Relaxed crystal structures

BaAu2Bi4 (P42/mnm), relaxed in r2SCAN+rVV10:
{"group": "P4_2/mnm", "cell": {"a": 9.472, "c": 4.59}, "sites": [["Ba", "2a", 0, 0, 0], ["Au", "4f", 0.2869, 0.2869, 0], ["Bi", "8i", 0.1866, 0.5808, 0]]}

RaAu2Bi4 (P42/mnm), relaxed in r2SCAN+rVV10:
{"group": "P4_2/mnm", "cell": {"a": 9.462, "c": 4.678}, "sites": [["Ra", "2a", 0, 0, 0], ["Au", "4f", 0.2856, 0.2856, 0], ["Bi", "8i", 0.1829, 0.5828, 0]]}

RbAu2Bi4 (P42/mnm), relaxed in r2SCAN+rVV10:
{"group": "P4_2/mnm", "cell": {"a": 9.418, "c": 4.651}, "sites": [["Rb", "2a", 0, 0, 0], ["Au", "4f", 0.2786, 0.2786, 0], ["Bi", "8i", 0.1817, 0.5824, 0]]}

SrAu2Bi4 (P42/mnm), relaxed in r2SCAN+rVV10:
{"group": "P4_2/mnm", "cell": {"a": 9.53, "c": 4.439}, "sites": [["Sr", "2a", 0, 0, 0], ["Au", "4f", 0.2971, 0.2971, 0], ["Bi", "8i", 0.1888, 0.5814, 0]]}

KAu2Bi4 (P42/mnm), relaxed in r2SCAN+rVV10:
{"group": "P4_2/mnm", "cell": {"a": 9.401, "c": 4.596}, "sites": [["K", "2a", 0, 0, 0], ["Au", "4f", 0.2783, 0.2783, 0], ["Bi", "8i", 0.1856, 0.5783, 0]]}

Au2TlBi4 (P42/mnm), relaxed in r2SCAN+rVV10:
{"group": "P4_2/mnm", "cell": {"a": 9.413, "c": 4.511}, "sites": [["Tl", "2a", 0, 0, 0], ["Au", "4f", 0.2857, 0.2857, 0], ["Bi", "8i", 0.1864, 0.5785, 0]]}
